Relaxed structures from a DFT study of the asymmetric 51.7° grain boundary (6 -8 5)/(2 0 -1) (Σ25) in L12 Al3Sc

They can include metastable forms and reference structures, such as a clean host or a free molecule. Learned potentials proposed many of the starting structures, and made any amorphous part.

A form of the boundary (261 Al and 87 Sc atoms), relaxed in r2SCAN:
348
Lattice="12.2598 0 -0.0047 -1.3622 15.2299 0.0104 2.4175 -2.6065 32.5985" pbc="T T T"
Al 0 0 0
Al 0.679 2.8 0.208
Sc 0.002 10.408 0.195
Al 1.364 5.602 0.411
Al 0.692 13.21 0.391
Sc 2.728 0.781 0.617
Al 2.044 8.394 0.605
Al 3.393 3.586 0.773
Al 2.72 11.206 0.789
Al 3.407 14.002 0.944
Sc 4.081 6.387 0.97
Al 5.45 1.572 1.119
Al 4.756 9.199 1.125
Al 6.111 4.368 1.25
Sc 5.445 11.995 1.282
Al 6.807 7.206 1.404
Al 6.117 14.818 1.418
Sc 8.166 2.402 1.626
Al 7.484 10 1.595
Al 8.857 5.187 1.764
Al 8.181 12.804 1.753
Al 10.224 0.379 1.967
Sc 9.532 7.988 1.974
Al 10.898 3.188 2.191
Al 10.22 10.793 2.165
Al 11.591 5.977 2.392
Sc 10.923 13.576 2.378
Al 0.695 1.159 2.584
Al 0.014 8.766 2.579
Sc 1.342 3.952 2.803
Al 0.689 11.556 2.795
Al 2.054 6.751 3.006
Al 1.389 14.358 2.988
Al 3.408 1.949 3.232
Sc 2.708 9.546 3.201
Al 4.056 4.719 3.366
Al 3.413 12.347 3.363
Sc 5.448 -0.065 3.542
Al 4.752 7.576 3.533
Al 6.113 2.728 3.714
Sc 6.79 5.545 3.668
Al 5.42 10.339 3.717
Al 6.108 13.159 3.735
Al 8.168 0.777 3.942
Al 7.471 8.365 3.962
Sc 8.153 11.201 4.111
Al 8.869 3.57 4.202
Al 9.55 6.312 4.325
Al 8.886 13.953 4.273
Sc 10.923 1.554 4.533
Al 10.224 9.196 4.507
Al 10.873 11.96 4.822
Al 11.573 4.364 4.867
Sc 0.025 7.159 4.977
Al -0.646 14.73 4.951
Al 1.373 2.336 5.224
Al 0.683 9.934 5.236
Al 2.026 5.112 5.445
Sc 1.356 12.693 5.381
Al 3.439 0.263 5.685
Al 2.722 7.902 5.749
Al 4.692 5.938 5.798
Sc 4.117 3.084 5.91
Al 3.419 10.709 5.875
Al 6.844 3.992 6.036
Al 4.116 13.462 5.967
Al 7.446 6.654 6.076
Sc 6.847 14.266 6.091
Sc 5.5 8.685 6.23
Al 6.181 11.556 6.243
Al 6.095 0.921 6.337
Al 8.212 9.513 6.355
Al 8.746 1.927 6.48
Al 10.092 7.574 6.605
Al 10.858 -0.165 6.713
Al 8.842 12.347 6.913
Sc 9.467 4.833 6.965
Al 11.5 2.738 7.185
Sc 10.84 10.279 7.179
Sc 1.238 0.632 7.504
Al 0.124 5.45 7.554
Al 11.5 13.051 7.552
Al 0.703 8.381 7.68
Al 1.873 3.317 7.922
Al 1.269 11.116 7.891
Al 3.031 5.744 8.011
Al 2.242 13.675 7.962
Al 6.202 2.824 8.213
Al 8.074 7.582 8.327
Al 5.031 10.58 8.312
Al 8.768 0.105 8.448
Sc 5.932 5.633 8.401
Al 3.301 8.557 8.573
Sc 5.283 13.404 8.841
Sc 4.009 1.144 8.853
Sc 7.928 10.391 9.005
Al 8.916 2.733 9.087
Al 11.405 -0.335 9.22
Sc 10.79 7.26 9.174
Al 5.885 8.394 9.731
Al 3.941 3.885 9.806
Al 3.138 11.609 9.799
Al 1.881 -0.677 9.932
Al 11.567 2.287 9.857
Al 8.703 5.38 9.885
Al 1.18 6.728 9.86
Al 8.023 13.083 9.919
Al 6.663 0.832 10.011
Al 10.613 9.932 10.036
Sc 1.152 9.613 10.536
Al 1.886 2.032 10.641
Al 11.442 5.026 10.746
Sc 3.887 6.6 10.766
Al 5.922 11.257 10.796
Sc 10.741 12.665 10.786
Al 3.246 14.248 10.751
Sc 6.684 3.552 10.879
Al 8.686 8.187 10.891
Sc 9.39 0.562 11.029
Al 1.894 4.734 11.632
Al 6.644 6.319 11.569
Al 3.878 9.385 11.58
Al 4.58 1.767 11.683
Al 8.664 10.919 11.735
Al 1.19 12.402 11.658
Al 5.971 13.928 11.734
Al 12.147 0.213 11.779
Al 9.408 3.297 11.781
Al 11.433 7.854 11.771
Sc 2.585 -0.078 12.648
Sc 12.127 2.955 12.627
Al 4.603 4.502 12.606
Al 1.88 7.553 12.577
Sc 6.607 9.066 12.593
Al 11.44 10.577 12.601
Sc 3.904 12.116 12.607
Al 7.314 1.456 12.701
Sc 9.372 6.019 12.655
Al 8.714 13.607 12.681
Al 5.297 -0.375 13.541
Al 2.564 2.671 13.525
Al 12.113 5.704 13.528
Al 4.6 7.237 13.506
Al 1.874 10.265 13.481
Al 10.086 1.162 13.632
Al 7.331 4.206 13.579
Al 9.365 8.76 13.57
Al 6.639 11.806 13.556
Al 11.432 13.306 13.551
Sc 2.571 5.411 14.449
Al 4.586 9.971 14.424
Al 1.877 13.007 14.441
Sc 8.023 -0.682 14.491
Al 12.802 0.847 14.484
Sc 5.27 2.372 14.46
Al 10.071 3.898 14.498
Al 7.321 6.931 14.454
Sc 12.103 8.45 14.473
Sc 9.376 11.494 14.483
Al 2.562 8.148 15.346
Al 10.745 -0.993 15.411
Al 3.253 0.534 15.383
Al 8.01 2.065 15.426
Al 12.788 3.59 15.386
Al 5.29 5.106 15.387
Al 10.059 6.625 15.397
Al 7.325 9.668 15.374
Al 12.102 11.191 15.366
Al 4.596 12.719 15.367
Sc 13.462 -1.293 16.296
Al 5.971 0.235 16.296
Sc 10.749 1.76 16.334
Al 3.245 3.277 16.296
Sc 8.02 4.803 16.332
Al 12.781 6.322 16.296
Sc 5.283 7.842 16.269
Al 10.058 9.368 16.305
Sc 2.554 10.884 16.267
Al 7.331 12.409 16.306
Al 8.706 -0.074 17.234
Al 1.201 1.454 17.235
Al 5.978 2.976 17.227
Al 3.244 6.02 17.204
Al 8.013 7.539 17.214
Al 0.515 9.055 17.215
Al 5.293 10.58 17.175
Al 10.05 12.111 17.218
Al 2.558 13.638 17.19
Al 10.741 4.497 17.255
Sc 3.927 1.15 18.118
Sc 1.2 4.195 18.128
Al 5.982 5.714 18.147
Al 3.232 8.746 18.103
Sc 8.033 10.273 18.141
Al 0.501 11.798 18.117
Sc 5.28 13.327 18.111
Al 11.426 -0.363 18.16
Al 8.717 2.674 18.177
Sc 10.731 7.233 18.152
Al 6.664 0.838 19.045
Al 3.938 3.885 19.031
Al 5.972 8.439 19.022
Al 3.217 11.482 18.969
Al 1.871 -0.661 19.05
Al 11.428 2.38 19.12
Al 8.703 5.407 19.095
Al 1.19 6.941 19.074
Al 10.739 9.973 19.076
Al 8.005 13.019 19.06
Al 4.589 -0.962 19.92
Sc 3.93 6.626 19.947
Al 5.989 11.189 19.9
Sc 9.399 0.529 19.994
Al 1.863 2.068 20
Sc 6.695 3.579 20.008
Al 11.422 5.092 20.025
Al 8.7 8.143 19.995
Sc 1.176 9.689 19.974
Sc 10.717 12.723 19.953
Al 1.87 4.79 20.83
Al 3.894 9.347 20.82
Al 1.156 12.431 20.822
Al 7.332 -1.284 20.867
Al 12.112 0.242 20.943
Al 4.638 1.725 20.866
Al 8.723 10.877 20.919
Al 9.425 3.26 21.022
Al 6.659 6.326 21.032
Al 11.409 7.91 20.969
Sc 3.913 12.083 21.572
Al 4.616 4.458 21.71
Sc 6.619 9.092 21.722
Sc 2.562 -0.02 21.815
Al 7.38 1.387 21.805
Sc 9.416 6.045 21.836
Al 10.057 -1.603 21.85
Al 1.861 7.619 21.855
Al 11.417 10.613 21.96
Sc 12.151 3.032 22.065
Al 2.689 2.712 22.565
Al 6.64 11.813 22.59
Al 5.28 -0.438 22.682
Al 12.122 5.916 22.741
Al 4.6 7.264 22.716
Al 1.736 10.357 22.744
Al 11.422 13.321 22.669
Al 10.165 1.035 22.802
Al 9.362 8.76 22.795
Al 7.417 4.251 22.87
Sc 2.512 5.384 23.427
Al 1.898 12.98 23.381
Al 4.387 9.911 23.514
Sc 5.375 2.254 23.596
Sc 9.293 11.501 23.748
Sc 8.019 -0.76 23.76
Al 10.002 4.087 24.029
Sc 7.371 7.012 24.2
Al 4.535 12.54 24.153
Al 8.272 2.065 24.289
Al 5.229 5.063 24.274
Al 7.101 9.821 24.388
Al 11.061 -1.03 24.639
Al 10.272 6.9 24.59
Al 12.033 1.529 24.71
Al 11.43 9.327 24.679
Al 12.599 4.264 24.921
Al 1.802 -0.406 25.05
Al 13.179 7.194 25.047
Sc 12.064 12.012 25.097
Sc 2.463 2.365 25.422
Al 1.802 9.906 25.416
Sc 3.836 7.811 25.636
Al 4.46 0.298 25.688
Al 2.445 12.81 25.888
Al 3.21 5.07 25.996
Al 4.556 10.718 26.122
Al 5.09 3.132 26.246
Al 7.207 11.723 26.264
Al 7.121 1.089 26.359
Sc 7.802 3.959 26.371
Sc 6.455 -1.621 26.51
Al 5.856 5.99 26.525
Al 9.186 -0.818 26.634
Al 6.458 8.653 26.566
Al 9.884 1.935 26.726
Sc 9.186 9.56 26.691
Al 8.611 6.707 26.803
Al 10.58 4.743 26.853
Al 9.864 12.382 26.916
Sc 11.946 -0.048 27.221
Al 11.276 7.532 27.156
Al 12.619 2.71 27.365
Al 11.93 10.309 27.377
Sc 13.277 5.485 27.624
Al 13.949 -2.085 27.65
Al 1.73 8.28 27.734
Al 2.43 0.685 27.78
Al 3.079 3.448 28.094
Sc 2.38 11.091 28.068
Al 4.417 -1.309 28.328
Al 3.753 6.332 28.276
Al 4.433 9.075 28.4
Sc 5.15 1.443 28.49
Al 5.832 4.28 28.64
Al 5.135 11.868 28.659
Al 7.194 -0.515 28.866
Al 7.883 2.306 28.884
Sc 6.513 7.099 28.933
Al 7.19 9.917 28.887
Al 8.551 5.069 29.068
Sc 7.854 12.709 29.059
Al 9.89 0.298 29.239
Al 9.247 7.926 29.235
Sc 10.595 3.099 29.4
Al 9.894 10.696 29.369
Al 11.914 -1.714 29.614
Al 11.249 5.894 29.595
Al 12.614 1.089 29.806
Sc 11.961 8.693 29.798
Al 13.289 3.879 30.022
Al 12.608 11.486 30.017
Sc 2.38 -0.932 30.223
Al 1.712 6.668 30.21
Al 3.083 1.852 30.436
Al 2.405 9.457 30.41
Sc 3.771 4.656 30.627
Al 3.079 12.266 30.635
Al 5.122 -0.16 30.848
Al 4.445 7.458 30.837
Al 5.818 2.645 31.006
Sc 5.137 10.243 30.975
Al 7.185 -2.173 31.183
Al 6.495 5.439 31.197
Sc 7.858 0.65 31.32
Al 7.192 8.277 31.351
Al 8.547 3.445 31.476
Al 7.853 11.073 31.482
Sc 9.221 6.258 31.631
Al 9.895 -1.357 31.657
Al 10.583 1.439 31.812
Al 9.909 9.059 31.828
Al 11.259 4.25 31.996
Sc 10.575 11.864 31.984
Al 12.61 -0.566 32.21
Al 11.939 7.043 32.19
Sc 13.3 2.237 32.407
Al 12.624 9.844 32.393
Al 1.736 5.008 32.599

A form of the boundary (264 Al and 88 Sc atoms), relaxed in r2SCAN:
352
Lattice="12.2598 0 -0.0072 -1.3622 15.2299 0.0016 4.1422 2.6087 32.9928" pbc="T T T"
Sc 6.13 0 0
Al 5.449 7.615 0
Al 6.816 2.795 0.198
Al 6.136 10.418 0.195
Sc 7.487 5.588 0.414
Al 6.817 13.222 0.4
Al 8.857 0.793 0.602
Al 8.182 8.399 0.583
Al 9.535 3.587 0.788
Sc 8.864 11.204 0.774
Al 9.532 14.007 0.947
Al 10.208 6.383 0.963
Sc 11.577 1.58 1.136
Al 10.897 9.19 1.12
Al -0.024 4.388 1.29
Al -0.679 11.996 1.277
Sc 0.664 7.18 1.437
Al -0.013 14.787 1.424
Al 2.042 2.393 1.591
Al 1.35 10.004 1.585
Al 2.704 5.179 1.794
Sc 2.042 12.812 1.791
Al 3.4 7.986 1.941
Al 4.103 0.368 1.965
Sc 4.776 3.172 2.17
Al 4.096 10.796 2.153
Al 5.44 5.98 2.369
Al 4.779 13.604 2.384
Al 6.836 1.164 2.608
Sc 6.148 8.766 2.568
Al 7.514 3.952 2.804
Al 6.828 11.583 2.759
Al 8.173 6.749 2.977
Sc 7.492 14.374 2.991
Al 9.556 1.94 3.213
Al 8.871 9.554 3.152
Sc 10.207 4.739 3.413
Al 9.543 12.364 3.386
Al 10.207 15.141 3.533
Al 10.882 7.529 3.564
Al 12.245 2.757 3.692
Sc 11.578 10.35 3.698
Sc 2.039 0.732 3.876
Al 0.645 5.546 3.868
Al 1.338 8.342 3.883
Al 0.001 13.142 3.862
Al 2.725 3.55 4.149
Al 2.043 11.199 4.109
Sc 3.355 6.385 4.311
Al 2.76 13.976 4.378
Al 4.795 1.505 4.532
Al 4.099 9.142 4.451
Al 5.44 4.387 4.724
Sc 4.802 11.971 4.727
Al 6.059 7.136 4.993
Al 6.84 9.948 5.115
Al 5.467 14.77 5.052
Sc 7.515 2.324 5.239
Al 8.128 5.147 5.36
Al 7.528 12.753 5.406
Sc 8.759 7.928 5.552
Al 8.216 15.527 5.655
Al 9.577 10.693 5.845
Al 10.261 3.023 5.949
Al 12.316 1.08 6.001
Sc 10.273 13.484 6.033
Al 11.571 8.627 6.097
Sc 2.034 9.461 6.24
Al 0.74 14.406 6.195
Al 2.669 1.828 6.305
Sc 0.71 3.863 6.268
Al 1.289 6.72 6.356
Al -0.027 11.389 6.399
Al 3.401 4.707 6.597
Al 2.625 12.302 6.69
Al 5.293 2.8 6.853
Al 4.728 10.238 6.885
Sc 10.439 5.831 7.137
Al 3.887 7.473 7.212
Sc 3.388 15.212 7.152
Sc 6.119 5.5 7.384
Al 5.409 13.126 7.399
Al 6.583 8.302 7.595
Sc 7.414 11.05 7.684
Al 6.366 15.805 7.709
Al 8.322 3.644 7.95
Al 8.118 13.721 8.098
Al 10.855 0.826 8.202
Al 9.904 8.704 8.158
Al 0.189 13.225 8.379
Al 3.415 2.476 8.614
Al 12.897 5.498 8.551
Al 2.77 10.315 8.639
Al 10.995 3.575 8.893
Al 0.015 15.922 8.905
Al 8.252 6.758 9
Sc 0.677 8.35 8.987
Sc 10.283 11.441 8.979
Sc 3.43 5.283 9.321
Al 2.913 12.971 9.282
Sc 6.17 2.281 9.356
Al 5.39 9.927 9.404
Al 8.869 1.747 10.014
Al 10.863 6.532 9.978
Al 8.147 9.541 10.041
Al 5.57 12.525 10.038
Al 10.232 14.127 9.983
Al 1.341 3.37 10.053
Al 3.41 8.044 10.139
Al 0.688 11.081 10.142
Al 2.79 15.583 10.127
Al 6.099 4.921 10.233
Sc 8.873 4.589 10.838
Al 8.162 12.273 10.791
Al 10.893 9.245 10.88
Al 5.506 15.264 10.944
Sc 11.591 1.59 10.967
Al 1.361 6.232 11.029
Sc 6.143 7.652 10.956
Al 4.125 3.156 11.14
Sc 0.715 13.795 11.063
Sc 3.415 10.78 11.213
Al 11.579 4.357 11.828
Al 8.857 7.391 11.82
Al 10.874 11.978 11.845
Al 8.192 14.971 11.817
Al 2.071 1.302 11.878
Al 1.354 8.925 11.907
Al 6.857 2.825 11.973
Al 4.098 5.901 11.976
Al 6.181 10.436 11.953
Al 3.45 13.509 11.974
Al 9.557 2.518 12.786
Sc 2.043 4.049 12.842
Al 6.851 5.564 12.826
Sc 11.562 7.102 12.784
Sc 8.88 10.134 12.81
Sc 6.17 13.173 12.817
Al 10.906 14.718 12.795
Al 4.12 8.598 12.876
Al 1.34 11.665 12.871
Sc 3.427 16.224 12.872
Al 12.271 2.224 13.727
Al 9.549 5.254 13.694
Al 6.841 8.293 13.733
Al 11.591 9.84 13.713
Al 8.864 12.881 13.701
Al 6.165 15.913 13.729
Al 4.79 3.741 13.798
Al 2.048 6.798 13.765
Al 4.129 11.37 13.819
Al 1.379 14.41 13.778
Al 12.258 4.963 14.635
Al 9.547 7.999 14.632
Sc 11.571 12.583 14.642
Sc 8.878 15.622 14.641
Al 2.736 1.91 14.671
Sc 7.522 3.431 14.681
Sc 4.787 6.483 14.697
Sc 2.062 9.534 14.679
Al 6.845 11.055 14.666
Al 4.121 14.105 14.693
Al 5.473 1.607 15.602
Al 10.235 3.133 15.551
Al 2.743 4.652 15.59
Al 7.514 6.177 15.573
Al 12.266 7.708 15.563
Al 4.792 9.223 15.606
Al 9.554 10.743 15.562
Al 2.054 12.271 15.611
Al 6.836 13.797 15.574
Al 11.597 15.32 15.576
Al 8.191 1.305 16.498
Sc 12.953 2.831 16.474
Al 5.475 4.353 16.518
Sc 10.225 5.873 16.47
Al 2.744 7.397 16.511
Sc 7.51 8.92 16.498
Al 12.276 10.443 16.485
Sc 4.796 11.968 16.525
Al 9.545 13.487 16.477
Sc 2.067 15.01 16.521
Al 3.423 2.52 17.419
Al 8.185 4.044 17.421
Al 12.966 5.569 17.384
Al 5.467 7.097 17.433
Al 10.228 8.618 17.39
Al 2.755 10.133 17.432
Al 7.506 11.663 17.422
Al 12.277 13.188 17.405
Al 4.785 14.707 17.444
Al 9.548 16.234 17.393
Al 10.9 3.735 18.302
Al 8.175 6.785 18.329
Sc 12.958 8.306 18.316
Sc 10.234 11.357 18.299
Sc 7.499 14.409 18.315
Al 12.285 15.93 18.324
Sc 6.142 2.219 18.354
Sc 3.45 5.257 18.353
Al 5.473 9.841 18.363
Al 2.762 12.877 18.361
Al 13.642 3.43 19.217
Al 10.891 6.471 19.176
Al 12.973 11.042 19.23
Al 10.23 14.1 19.197
Al 8.856 1.927 19.266
Al 6.156 4.96 19.294
Al 3.429 8.001 19.282
Al 8.18 9.547 19.262
Al 5.472 12.587 19.301
Al 2.75 15.616 19.269
Sc 11.593 1.617 20.123
Al 13.68 6.175 20.124
Al 10.9 9.243 20.119
Al 4.115 3.122 20.2
Sc 8.851 4.667 20.178
Sc 6.141 7.707 20.185
Sc 3.459 10.739 20.211
Al 8.169 12.277 20.169
Sc 12.977 13.791 20.153
Al 5.464 15.322 20.209
Al 11.57 4.331 21.021
Al 8.84 7.405 21.042
Al 10.922 11.939 21.019
Al 8.163 15.015 21.022
Al 13.667 8.915 21.088
Al 12.95 16.538 21.117
Al 6.828 2.87 21.178
Al 4.147 5.862 21.15
Al 6.163 10.449 21.176
Al 3.442 13.484 21.167
Sc 11.606 7.061 21.782
Sc 14.305 4.045 21.932
Al 10.895 14.685 21.855
Sc 8.877 10.188 22.039
Al 13.659 11.608 21.966
Sc 3.429 16.25 22.028
Al 9.515 2.576 22.051
Al 4.127 8.595 22.115
Al 6.858 5.567 22.205
Sc 6.147 13.251 22.158
Al 8.921 12.919 22.762
Al 12.23 2.257 22.868
Al 14.332 6.759 22.853
Al 11.61 9.796 22.856
Al 13.68 14.47 22.942
Al 4.788 3.713 23.012
Al 9.451 5.315 22.958
Al 6.873 8.299 22.954
Al 4.157 11.308 23.017
Al 6.152 16.093 22.981
Al 9.63 7.914 23.591
Sc 8.85 15.559 23.639
Al 12.107 4.869 23.713
Sc 11.59 12.558 23.674
Sc 4.738 6.4 24.016
Sc 14.343 9.49 24.008
Al 6.768 11.083 23.995
Al 15.006 1.918 24.09
Al 4.025 14.265 24.102
Al 12.25 7.525 24.356
Al 14.383 12.342 24.437
Al 11.605 15.364 24.381
Al 14.831 4.615 24.616
Al 5.116 9.136 24.837
Al 4.165 17.015 24.793
Al 6.902 4.12 24.897
Al 6.698 14.196 25.045
Al 8.654 2.036 25.286
Sc 7.607 6.79 25.311
Al 8.437 9.538 25.4
Al 9.611 4.714 25.596
Sc 8.901 12.34 25.611
Sc 11.632 2.628 25.843
Al 11.133 10.368 25.784
Sc 4.581 12.009 25.858
Al 10.293 7.602 26.11
Al 9.728 15.04 26.142
Al 12.395 5.538 26.305
Al 11.619 13.133 26.398
Al 15.048 6.451 26.596
Al 13.731 11.12 26.639
Sc 14.311 13.977 26.727
Al 12.351 16.013 26.69
Al 14.281 3.434 26.8
Sc 12.986 8.379 26.756
Al 3.449 9.214 26.898
Sc 4.747 4.356 26.962
Al 4.76 14.818 27.046
Al 2.704 16.76 26.994
Al 5.443 7.147 27.15
Al 6.804 2.313 27.34
Sc 6.262 9.912 27.443
Al 7.492 5.087 27.589
Al 6.892 12.693 27.635
Sc 7.505 15.516 27.756
Al 9.554 3.071 27.943
Al 8.18 7.892 27.88
Al 8.962 10.704 28.002
Sc 10.219 5.869 28.269
Al 9.581 13.454 28.271
Al 10.921 8.699 28.544
Al 10.225 16.335 28.463
Al 12.261 3.864 28.617
Sc 11.665 11.456 28.684
Al 12.295 14.29 28.846
Al 12.978 6.641 28.887
Al 15.02 4.699 29.133
Al 13.682 9.499 29.112
Al 14.375 12.294 29.127
Sc 12.982 17.108 29.12
Sc 3.443 7.49 29.297
Al 2.775 15.084 29.303
Al 4.139 10.311 29.431
Al 4.814 2.699 29.463
Al 5.477 5.476 29.609
Sc 4.813 13.102 29.582
Al 6.149 8.286 29.843
Al 5.464 15.9 29.782
Sc 7.528 3.466 30.004
Al 6.847 11.092 30.018
Al 8.193 6.257 30.236
Al 7.506 13.888 30.191
Sc 8.873 9.074 30.427
Al 8.185 16.676 30.387
Al 10.241 4.236 30.611
Al 9.58 11.86 30.626
Al 10.924 7.044 30.842
Sc 10.245 14.669 30.825
Al 10.918 17.473 31.03
Al 11.62 9.854 31.055
Sc 12.978 5.028 31.204
Al 12.317 12.661 31.201
Al 13.67 7.837 31.41
Al 12.979 15.447 31.404
Al 15.034 3.053 31.571
Sc 14.356 10.66 31.558
Al 15.7 5.844 31.718
Al 15.044 13.452 31.705
Al 4.123 8.65 31.876
Sc 3.444 16.26 31.859
Al 5.489 3.834 32.048
Al 4.812 11.457 32.032
Sc 6.156 6.636 32.221
Al 5.485 14.253 32.207
Al 6.838 9.441 32.412
Al 6.163 17.047 32.393
Al 8.204 4.618 32.595
Sc 7.533 12.252 32.581
Al 8.884 7.423 32.8
Al 8.205 15.045 32.797
